Relaxed structures from a DFT study of these cases:
- an O vacancy with 2 N in place of 2 O beside it near the interface of amorphous HfO2 on amorphous In3GaZn2O8
- an O vacancy near the interface of amorphous HfO2 on amorphous In3GaZn2O8

They can include metastable forms and reference structures, such as a clean host or a free molecule. Learned potentials proposed many of the starting structures, and made any amorphous part.

A periodic cell (Ga10Hf40In30N2O157Zn20, charge +1, net moment 1 μB), relaxed in r2SCAN:
259
Lattice="11 0 0 0 11 0 0 0 26.6804" pbc="T T T"
O 4.338 5.72 0.314
In 1.721 9.254 0.274
O 5.069 10.99 0.507
Ga 0.836 4.078 0.743
O 3.471 8.247 0.716
In 9.615 1.828 0.946
O 10.507 5.389 0.896
Zn 5.053 1.866 1.059
O 0.392 7.782 1.125
O 6.981 5.289 1.413
Zn 6.899 7.389 1.42
O 7.418 9.634 1.463
O 8.847 7.325 1.576
In 9.615 9.377 1.79
O 0.56 2.618 1.909
O 0.705 10.202 1.916
In 1.854 0.956 2.031
O 1.927 5.026 2.013
In 4.849 9.493 1.962
In 3.652 6.478 2.101
Zn 7.219 0.402 2.253
In 8.865 5.25 2.311
O 3.551 2.17 2.383
Ga 0.726 6.45 2.4
O 9.231 0.392 2.469
O 6.385 2.246 2.518
Zn 5.916 4.101 2.452
O 9.111 3.187 2.735
O 5.375 7.591 2.752
O 3.133 10.41 2.947
Zn 3.016 3.775 3.339
O 2.117 7.326 3.281
O 4.585 5 3.467
O 5.804 10.685 3.525
O 10.507 5.874 3.656
In 1.553 9.233 3.72
Zn 4.303 0.888 3.762
In 10.97 3.424 3.95
O 10.27 9.071 3.886
Zn 7.738 2.415 3.956
O 0.699 1.284 4.203
O 7.875 5.608 4.21
In 9.964 0.124 4.498
In 5.764 6.559 4.648
In 9.239 7.353 4.659
O 8.018 0.672 4.932
O 1.851 3.843 4.87
O 7.28 8.069 4.874
In 6.661 9.927 5.311
O 3.535 1.433 5.394
O 9.75 3.612 5.607
O 7.014 3.077 5.659
O 3.855 6.872 5.711
Ga 8.044 4.635 5.825
O 1.861 9.187 5.777
In 1.555 1.376 6.152
In 2.651 5.205 6.274
O 4.739 9.73 6.28
O 6.295 5.484 6.35
O 10.718 0.096 6.486
O 9.867 7.983 6.532
Ga 3.4 8.448 6.516
Ga 4.261 0.458 6.779
In 7.626 1.424 6.928
Zn 5.477 3.575 6.915
Zn 0.302 9.206 6.929
O 7.463 10.351 7.206
O 5.572 1.548 7.409
O 8.807 5.346 7.382
O 0.95 5.549 7.366
In 10.52 3.988 7.62
O 3.839 4.236 7.615
O 2.72 0.403 7.753
O 0.846 2.325 7.907
Ga 9.08 7.091 7.892
O 9.06 2.318 8.072
Zn 6.36 6.045 8.154
O 2.981 8.152 8.33
In 10.33 0.589 8.529
O 7.499 7.579 8.728
O 6.368 4.072 8.799
O 0.53 9.763 8.824
Zn 1.268 6.535 8.975
In 7.045 9.7 9.109
O 10.33 7.036 9.252
In 2.638 10.024 9.341
Zn 5.408 1.226 9.406
Zn 2.126 2.082 9.353
O 4.899 10.305 9.627
O 7.277 1.143 9.716
In 8.023 3.325 9.744
In 4.429 4.386 9.747
O 9.093 10.02 9.721
O 3.996 2.352 9.848
O 10.035 4.258 9.763
O 5.324 6.435 9.809
O 2.629 5.59 10.099
Ga 10.538 8.793 10.229
In 3.597 7.428 10.305
O 10.413 1.221 10.481
O 1.309 7.862 10.632
O 2.325 0.482 10.727
Ga 9.802 5.926 10.767
In 6.998 7.106 11.025
O 1.667 2.982 11.133
O 7.997 5.27 11.129
O 6.677 9.158 11.179
In 8.538 0.553 11.261
O 9.159 7.658 11.362
In 10.645 3.04 11.545
O 3.528 8.986 11.648
Ga 5.103 10.059 11.629
Zn 0.782 0.378 11.813
O 8.471 2.723 11.784
In 3.621 1.954 11.96
N 4.234 4.057 12.012
In 2.151 4.792 12.048
O 10.919 9.646 12.006
O 10.89 5.215 12.139
O 5.452 0.849 12.268
O 5.745 6.702 12.712
In 1.509 8.292 12.697
Zn 8.315 4.344 12.793
O 10.78 1.475 13.081
In 9.265 8.837 13.107
O 8.183 10.789 13.118
Ga 4.872 5.21 13.24
O 2.351 6.428 13.438
O 2.602 0.96 13.555
O 5.19 9.829 13.666
O 10.809 7.523 13.838
O 1.241 3.862 13.906
Zn 5.966 8.071 14.046
Hf 6.326 0.435 14.255
Hf 0.167 5.634 14.336
O 7.847 8.07 14.304
Zn 3.365 10.336 14.338
O 9.179 4.76 14.361
Zn 9.664 0.69 14.59
Hf 1.107 1.986 14.625
O 2.245 8.75 14.68
N 4.568 5.279 15.085
O 5.293 2.068 15.198
O 0.366 10.899 15.346
Hf 3.119 7.028 15.418
O 7.997 0.473 15.471
Zn 8.455 6.782 15.496
O 10.326 2.438 15.558
O 4.929 7.917 15.701
O 1.602 5.787 15.929
O 5.696 10.712 16.11
O 2.286 2.179 16.237
O 7.082 5.514 16.228
O 10.13 5.982 16.185
Hf 5.778 3.938 16.318
O 3.042 10.646 16.294
O 7.533 2.875 16.413
Hf 9.288 3.941 16.361
Hf 1.262 9.757 16.668
Hf 4.218 1.163 16.801
O 7.659 7.915 17.107
Hf 5.82 8.941 17.205
O 4.167 3.385 17.343
O 2.489 7.817 17.323
Hf 7.806 0.995 17.366
O 10.785 8.277 17.402
O 0.14 4.088 17.565
Hf 0.671 6.392 17.677
O 9.488 10.714 17.692
Hf 2.03 3.276 17.88
O 5.894 1.346 18.218
O 8.715 4.754 18.153
Hf 7.179 6.092 18.223
O 9.245 2.107 18.295
O 6 4.5 18.439
O 5.346 7.362 18.45
Hf 9.053 8.844 18.359
O 4.498 9.867 18.526
O 7.205 10.079 18.497
O 1.246 10.673 18.491
O 3.323 1.739 18.67
O 2.161 5.149 18.759
O 0.892 2.155 19.174
Hf 10.475 0.589 19.272
Hf 5.136 2.938 19.424
Hf 10.071 3.704 19.424
Hf 3.594 8.128 19.359
O 10.691 5.875 19.512
O 8.355 7.211 19.509
O 1.493 7.711 19.766
O 9.994 9.496 20.035
Hf 5.882 10.661 20.046
Hf 2.474 0.649 20.128
O 6.777 2.59 20.453
O 4.543 1.057 20.721
O 9.804 1.971 20.741
O 8.657 4.538 20.653
Hf 1.53 5.766 20.651
O 3.65 6.574 20.655
O 2.725 9.693 20.737
O 5.099 9.037 20.934
O 0.624 0.184 21.044
O 4.289 3.769 21.071
O 0.44 4.018 21.078
Hf 9.298 6.348 21.139
Hf 0.695 9.063 21.209
O 7.342 10.684 21.362
O 2.306 1.951 21.72
O 0.098 6.988 21.897
Hf 7.52 3.509 21.998
Hf 0.308 2.159 22.103
O 8.048 7.618 22.1
O 6.403 5.224 22.316
Hf 4.382 5.528 22.256
O 2.257 5.644 22.545
Hf 4.155 2.158 22.647
Hf 3.899 9.142 22.607
Hf 8.211 9.541 22.655
O 1.96 8.572 22.835
O 10.222 9.398 22.811
O 4.179 0.047 23.105
O 8.825 5.32 23.057
O 6.203 2.372 23.223
O 8.918 2.602 23.288
O 4.809 7.379 23.279
O 4.033 4.039 23.603
O 0.605 0.675 23.74
O 0.451 3.256 23.829
Hf 7.252 6.596 23.79
Hf 1.338 6.873 23.832
O 7.266 8.658 24.247
O 8.612 10.922 24.25
Hf 9.73 4.194 24.546
O 3.226 1.849 24.56
Hf 7.521 1.706 24.676
Hf 10.504 10.247 24.7
O 6.126 0.194 24.91
O 10.916 5.909 24.893
O 3.752 9.199 24.851
O 5.743 5.771 24.966
O 2.802 6.294 25.04
O 0.583 8.498 25.248
Hf 4.122 0.122 25.263
Hf 1.177 1.883 25.286
O 8.045 3.507 25.494
O 8.396 6.273 25.47
Hf 3.86 4.292 25.583
Hf 4.48 7.372 25.592
Hf 7.273 9.887 26.068
O 10.841 0.557 26.217
O 10.598 3.114 26.195
O 9.28 9.143 26.211
O 5.301 3.125 26.323
O 2.17 3.509 26.286
Zn 6.75 4.683 26.288
Hf 10.023 7.112 26.347
O 2.384 0.309 26.507
O 6.047 8.268 26.539
O 7.918 0.956 26.639

A periodic cell (Ga10Hf40In30N2O157Zn20), relaxed in r2SCAN:
259
Lattice="11 0 0 0 11 0 0 0 26.6804" pbc="T T T"
O 4.347 5.741 0.312
In 1.722 9.261 0.265
O 5.077 0.006 0.497
Ga 0.837 4.091 0.741
O 3.475 8.265 0.71
In 9.619 1.84 0.95
O 10.503 5.4 0.893
Zn 5.079 1.873 1.08
O 0.392 7.797 1.121
O 7.007 5.299 1.411
Zn 6.9 7.39 1.411
O 7.403 9.666 1.468
O 8.846 7.344 1.568
In 9.608 9.388 1.785
O 0.584 2.623 1.911
O 0.699 10.224 1.895
In 1.877 0.965 1.999
O 1.939 5.06 1.976
In 4.864 9.511 1.955
In 3.66 6.505 2.1
Zn 7.223 0.413 2.311
In 8.884 5.263 2.332
O 3.576 2.167 2.412
Zn 5.936 4.116 2.449
Ga 0.732 6.466 2.399
O 9.233 0.403 2.467
O 6.434 2.272 2.505
O 9.145 3.198 2.748
O 5.384 7.61 2.744
O 3.13 10.416 2.92
Zn 3.036 3.804 3.303
O 2.118 7.355 3.271
O 4.609 5.023 3.45
O 5.779 10.706 3.542
O 10.506 5.92 3.654
In 1.532 9.258 3.693
Zn 4.245 0.864 3.828
O 10.258 9.083 3.874
Zn 7.757 2.46 3.974
In 0.008 3.388 3.983
O 0.7 1.264 4.243
O 7.884 5.613 4.227
In 9.944 0.125 4.502
In 5.768 6.579 4.657
In 9.239 7.369 4.668
O 1.871 3.952 4.798
O 7.285 8.098 4.843
O 8.002 0.694 4.922
In 6.641 9.938 5.321
O 3.494 1.347 5.481
O 9.774 3.625 5.615
O 7.03 3.105 5.683
O 3.835 6.905 5.658
O 1.851 9.315 5.743
Ga 8.071 4.656 5.858
In 1.539 1.119 6.22
In 2.651 5.233 6.265
O 4.747 9.704 6.317
O 6.326 5.534 6.37
O 10.651 0.023 6.499
O 9.901 7.932 6.546
Ga 3.353 8.465 6.506
Ga 4.26 0.409 6.888
In 7.63 1.428 6.937
Zn 5.497 3.596 6.938
Zn 0.328 9.156 6.972
O 7.475 10.352 7.198
O 5.575 1.558 7.403
O 8.849 5.305 7.426
O 1.007 5.517 7.45
In 10.586 3.958 7.636
O 3.866 4.296 7.607
O 2.736 0.265 7.88
O 0.854 2.231 7.903
Ga 9.153 7.04 7.933
O 9.082 2.317 8.062
Zn 6.299 6.092 8.176
O 2.829 8.088 8.235
In 10.308 0.563 8.545
O 7.551 7.551 8.743
O 6.354 4.101 8.812
O 0.502 9.76 8.843
Zn 1.5 6.695 8.955
In 7.046 9.656 9.089
Zn 2.155 1.908 9.329
O 10.441 7.02 9.267
Zn 5.426 1.258 9.412
In 2.652 9.77 9.523
O 5.004 10.325 9.609
O 7.297 1.203 9.701
In 8.018 3.339 9.725
In 4.386 4.415 9.733
O 9.064 10.018 9.728
O 3.988 2.362 9.829
O 10.031 4.239 9.776
O 5.3 6.485 9.831
O 2.645 5.669 10.231
Ga 10.537 8.797 10.243
O 10.402 1.191 10.499
O 2.337 0.426 10.734
O 1.357 8.043 10.704
Ga 9.841 5.915 10.752
In 7.015 7.093 11.013
O 1.653 2.934 11.131
In 3.784 7.175 11.127
O 8.01 5.278 11.152
O 6.736 9.146 11.219
In 8.512 0.549 11.255
O 9.192 7.651 11.323
In 10.628 3.016 11.523
O 3.583 9.137 11.628
Ga 5.187 10.119 11.599
Zn 0.789 0.38 11.821
O 8.462 2.712 11.78
In 3.622 1.943 11.942
N 4.231 4.046 12.012
In 2.111 4.722 12.091
O 10.829 9.691 12.07
O 10.88 5.206 12.161
O 5.495 0.891 12.255
O 5.452 6.772 12.57
Zn 8.275 4.311 12.791
In 1.381 8.336 12.785
O 10.79 1.492 13.096
In 9.16 8.831 13.067
O 8.149 10.788 13.117
O 2.635 6.564 13.215
Ga 4.78 5.154 13.334
O 2.601 0.976 13.563
O 5.223 9.88 13.687
O 10.733 7.481 13.844
O 1.238 3.912 13.941
Zn 5.867 8.053 14.005
O 7.744 7.825 14.087
Hf 6.336 0.477 14.263
Zn 3.366 10.328 14.312
O 9.113 4.71 14.373
Hf 0.02 5.584 14.362
Zn 9.687 0.716 14.598
Hf 1.109 2.007 14.64
O 2.225 8.742 14.697
N 4.532 5.296 15.122
O 5.253 2.086 15.182
Hf 3.202 6.949 15.377
O 0.396 10.927 15.364
O 8.029 0.454 15.459
Zn 8.399 6.79 15.484
O 10.324 2.483 15.556
O 4.894 8.059 15.692
O 1.519 5.898 15.825
O 2.291 2.187 16.246
Hf 5.678 4.003 16.245
O 10.048 5.963 16.219
O 5.765 10.785 16.165
O 7.187 5.446 16.272
O 3.081 10.649 16.282
O 7.46 2.843 16.418
Hf 9.192 3.922 16.413
Hf 1.304 9.742 16.638
Hf 4.236 1.175 16.812
O 7.659 7.942 17.054
Hf 5.817 8.968 17.212
O 2.537 7.773 17.342
Hf 7.779 0.982 17.355
O 4.175 3.373 17.379
O 10.805 8.275 17.376
O 0.145 4.105 17.563
Hf 0.669 6.384 17.647
O 9.483 10.708 17.676
Hf 2.027 3.268 17.89
O 8.692 4.709 18.229
Hf 7.171 6.084 18.21
O 5.889 1.33 18.275
O 9.246 2.104 18.264
Hf 9.064 8.838 18.334
O 5.359 7.375 18.436
O 5.946 4.559 18.458
O 4.491 9.871 18.545
O 7.216 10.07 18.514
O 1.265 10.655 18.477
O 3.319 1.732 18.678
O 2.166 5.16 18.733
Hf 10.486 0.575 19.245
O 0.888 2.142 19.158
Hf 3.574 8.112 19.308
Hf 5.141 2.961 19.415
Hf 10.082 3.689 19.427
O 10.694 5.873 19.511
O 8.362 7.21 19.483
O 1.481 7.71 19.761
O 10.003 9.486 20.014
Hf 2.49 0.628 20.124
Hf 5.896 10.677 20.055
O 6.788 2.648 20.451
Hf 1.53 5.766 20.635
O 3.648 6.58 20.639
O 4.552 1.067 20.735
O 9.821 1.95 20.722
O 8.721 4.525 20.713
O 2.742 9.674 20.729
O 0.636 0.171 21.028
O 5.142 9.065 20.972
O 4.276 3.773 21.073
O 0.48 3.999 21.062
Hf 9.299 6.364 21.126
Hf 0.701 9.058 21.2
O 7.375 10.735 21.355
O 2.309 1.936 21.715
O 0.094 6.987 21.895
Hf 7.508 3.54 22.01
Hf 0.315 2.149 22.089
O 8.044 7.636 22.086
Hf 4.375 5.539 22.244
O 6.398 5.255 22.303
O 2.255 5.657 22.537
Hf 4.154 2.168 22.64
Hf 3.907 9.15 22.596
Hf 8.21 9.559 22.64
O 1.959 8.577 22.831
O 10.22 9.406 22.801
O 4.177 0.056 23.106
O 8.815 5.35 23.079
O 6.2 2.386 23.226
O 8.921 2.616 23.277
O 4.801 7.385 23.282
O 4.035 4.055 23.604
O 0.611 0.678 23.731
O 0.452 3.258 23.818
Hf 7.247 6.624 23.788
Hf 1.337 6.882 23.828
O 7.261 8.684 24.237
O 8.617 10.937 24.236
Hf 9.736 4.201 24.534
O 3.226 1.86 24.555
Hf 7.531 1.718 24.667
Hf 10.502 10.257 24.692
O 6.13 0.212 24.902
O 10.912 5.918 24.891
O 3.751 9.213 24.852
O 5.746 5.782 24.963
O 2.8 6.306 25.04
O 0.579 8.509 25.242
Hf 4.126 0.136 25.256
Hf 1.179 1.896 25.276
O 8.048 3.526 25.479
O 8.381 6.315 25.478
Hf 3.866 4.306 25.585
Hf 4.481 7.386 25.588
Hf 7.271 9.91 26.071
O 10.845 0.571 26.205
O 10.601 3.125 26.194
O 9.277 9.164 26.21
O 5.299 3.143 26.34
O 2.172 3.518 26.281
Zn 6.76 4.701 26.286
Hf 10.017 7.123 26.348
O 2.389 0.324 26.504
O 6.051 8.283 26.534
O 7.933 0.974 26.619

A periodic cell (Ga10Hf40In30N2O157Zn20, charge -1, net moment 1 μB), relaxed in r2SCAN:
259
Lattice="11 0 0 0 11 0 0 0 26.6804" pbc="T T T"
O 4.341 5.721 0.3
In 1.729 9.26 0.28
O 5.077 10.984 0.49
Ga 0.833 4.082 0.738
O 3.485 8.252 0.704
In 9.614 1.83 0.948
O 10.495 5.385 0.873
Zn 5.071 1.858 1.071
O 0.407 7.771 1.11
O 6.991 5.287 1.409
Zn 6.904 7.389 1.411
O 7.41 9.651 1.46
O 8.852 7.332 1.553
In 9.626 9.373 1.795
O 0.562 2.616 1.893
O 0.717 10.194 1.915
O 1.934 5.036 1.994
In 4.857 9.502 1.968
In 1.847 0.958 2.074
In 3.67 6.48 2.095
Zn 7.239 0.381 2.339
In 8.878 5.258 2.315
O 3.564 2.163 2.397
Ga 0.744 6.46 2.404
O 9.246 0.387 2.465
O 6.407 2.238 2.516
Zn 5.943 4.097 2.473
O 9.123 3.191 2.733
O 5.389 7.595 2.741
O 3.142 10.407 2.955
Zn 3.03 3.784 3.335
O 2.139 7.335 3.275
O 4.599 5.008 3.461
O 10.52 5.88 3.65
O 5.798 10.674 3.557
Zn 4.299 0.884 3.796
In 1.571 9.231 3.764
O 10.286 9.061 3.886
Zn 7.76 2.433 3.965
In 10.985 3.426 3.967
O 0.72 1.284 4.208
O 7.884 5.608 4.21
In 9.98 0.113 4.51
In 5.768 6.567 4.661
In 9.252 7.357 4.684
O 8.029 0.675 4.923
O 1.871 3.861 4.863
O 7.286 8.072 4.881
O 3.541 1.386 5.442
In 6.663 9.922 5.351
O 9.77 3.637 5.626
O 7.031 3.087 5.665
O 3.871 6.875 5.74
Ga 8.066 4.647 5.838
O 1.893 9.17 5.824
In 1.566 1.34 6.186
In 2.66 5.204 6.288
O 6.318 5.486 6.358
O 4.764 9.702 6.365
O 10.736 0.092 6.504
O 9.893 7.995 6.551
Ga 3.415 8.424 6.609
Ga 4.268 0.431 6.848
In 7.65 1.435 6.926
Zn 5.495 3.58 6.931
Zn 0.332 9.21 6.968
O 7.509 10.362 7.22
O 5.593 1.549 7.414
O 8.829 5.362 7.399
O 0.989 5.564 7.42
In 10.549 4.011 7.649
O 3.85 4.23 7.627
O 2.728 0.365 7.824
O 0.858 2.328 7.921
Ga 9.135 7.099 7.924
O 9.079 2.33 8.081
Zn 6.396 6.064 8.154
O 2.981 8.097 8.423
In 10.341 0.595 8.549
O 7.546 7.587 8.75
O 6.38 4.079 8.809
O 0.544 9.768 8.864
Zn 1.405 6.671 8.964
In 7.066 9.695 9.115
O 10.408 7.041 9.266
Zn 5.434 1.263 9.412
Zn 2.145 2.051 9.354
In 2.661 9.962 9.451
O 4.96 10.339 9.626
O 7.299 1.174 9.744
In 4.429 4.409 9.746
O 9.102 10.04 9.741
In 8.022 3.32 9.758
O 10.005 4.272 9.791
O 5.352 6.452 9.771
O 4.005 2.366 9.853
O 2.658 5.656 10.164
Ga 10.55 8.804 10.261
O 10.421 1.241 10.501
In 3.717 7.388 10.605
O 2.316 0.515 10.741
O 1.319 7.937 10.734
Ga 9.812 5.944 10.773
O 1.656 3.007 11.134
In 6.974 7.111 11.065
O 7.979 5.3 11.195
O 6.698 9.166 11.204
In 8.558 0.561 11.28
O 9.171 7.676 11.328
In 10.642 3.058 11.565
O 3.518 9.149 11.625
Ga 5.146 10.125 11.622
Zn 0.782 0.39 11.834
O 8.473 2.729 11.812
In 3.616 1.976 11.967
N 4.232 4.068 12.005
In 2.136 4.802 12.065
O 10.851 9.691 12.061
O 10.883 5.242 12.16
O 5.476 0.901 12.274
O 5.306 6.856 12.5
Zn 8.314 4.344 12.824
In 1.407 8.333 12.79
O 10.768 1.484 13.104
In 9.164 8.828 13.087
O 8.148 10.771 13.123
Ga 4.807 5.22 13.272
O 2.265 6.447 13.465
O 2.591 0.974 13.565
O 5.205 9.88 13.678
O 1.216 3.876 13.92
O 10.705 7.553 13.903
O 7.702 7.763 14.017
Zn 5.822 8.037 13.988
Hf 6.329 0.476 14.257
Zn 3.362 10.334 14.33
O 9.206 4.741 14.375
Hf 0.152 5.65 14.366
Zn 9.685 0.699 14.622
Hf 1.097 2.008 14.64
O 2.246 8.741 14.718
N 4.561 5.314 15.071
O 5.268 2.099 15.171
Zn 8.441 6.789 15.434
Hf 3.18 6.921 15.403
O 0.39 10.905 15.361
O 8.016 0.45 15.464
O 10.315 2.45 15.585
O 4.881 8.056 15.694
O 1.58 5.797 15.953
O 5.738 10.786 16.146
O 2.293 2.2 16.238
Hf 5.692 4.017 16.21
O 7.212 5.457 16.242
O 10.103 5.998 16.218
O 3.073 10.672 16.293
O 7.485 2.864 16.403
Hf 9.228 3.951 16.383
Hf 1.309 9.739 16.639
Hf 4.234 1.2 16.798
O 7.668 7.956 17.026
Hf 5.816 8.971 17.194
Hf 7.785 1.008 17.353
O 4.183 3.397 17.35
O 2.532 7.786 17.357
O 10.809 8.293 17.39
O 0.133 4.096 17.577
Hf 0.665 6.402 17.686
O 9.488 10.722 17.671
Hf 2.024 3.287 17.879
O 8.705 4.721 18.207
Hf 7.191 6.091 18.18
O 5.89 1.348 18.255
O 9.232 2.099 18.299
Hf 9.058 8.854 18.323
O 5.958 4.573 18.436
O 5.365 7.383 18.428
O 4.494 9.874 18.543
O 7.215 10.084 18.501
O 1.269 10.66 18.48
O 3.325 1.761 18.672
O 2.168 5.151 18.765
Hf 10.486 0.578 19.249
O 0.892 2.145 19.153
Hf 3.58 8.116 19.306
Hf 5.146 2.981 19.397
Hf 10.078 3.687 19.428
O 10.693 5.868 19.521
O 8.371 7.217 19.467
O 1.476 7.704 19.759
O 10 9.495 20.01
Hf 5.897 10.68 20.045
Hf 2.492 0.634 20.107
O 6.785 2.651 20.441
Hf 1.529 5.761 20.649
O 3.65 6.592 20.645
O 4.553 1.068 20.722
O 9.825 1.948 20.734
O 8.706 4.53 20.695
O 2.745 9.674 20.719
O 0.645 0.17 21.027
O 5.148 9.068 20.967
O 4.282 3.78 21.061
O 0.472 3.999 21.069
Hf 9.296 6.363 21.122
Hf 0.703 9.06 21.194
O 7.376 10.734 21.347
O 2.314 1.938 21.703
O 0.092 6.986 21.897
Hf 7.512 3.537 22.005
Hf 0.323 2.146 22.094
O 8.042 7.635 22.075
Hf 4.38 5.539 22.241
O 6.401 5.249 22.3
O 2.26 5.655 22.541
Hf 4.157 2.164 22.631
Hf 3.912 9.146 22.59
Hf 8.216 9.559 22.631
O 1.963 8.575 22.821
O 10.225 9.403 22.794
O 4.173 0.053 23.097
O 8.817 5.344 23.066
O 6.202 2.379 23.212
O 8.921 2.614 23.273
O 4.814 7.381 23.274
O 4.038 4.049 23.591
O 0.615 0.673 23.732
O 0.456 3.252 23.816
Hf 7.249 6.621 23.786
Hf 1.339 6.885 23.83
O 7.271 8.682 24.226
O 8.623 10.935 24.224
O 3.231 1.861 24.549
Hf 9.738 4.194 24.532
Hf 7.529 1.71 24.662
Hf 10.505 10.248 24.693
O 3.764 9.203 24.839
O 6.131 0.203 24.893
O 10.915 5.912 24.88
O 5.749 5.772 24.956
O 2.803 6.303 25.031
O 0.586 8.502 25.238
Hf 4.123 0.129 25.253
Hf 1.182 1.88 25.287
O 8.04 3.523 25.468
O 8.387 6.307 25.464
Hf 3.864 4.289 25.573
Hf 4.484 7.377 25.587
Hf 7.273 9.904 26.069
O 10.843 0.553 26.205
O 10.595 3.108 26.178
O 9.279 9.154 26.199
O 5.297 3.12 26.32
O 2.164 3.522 26.269
Zn 6.749 4.686 26.288
Hf 10.022 7.116 26.341
O 2.388 0.314 26.486
O 6.066 8.262 26.515
O 7.934 0.965 26.605
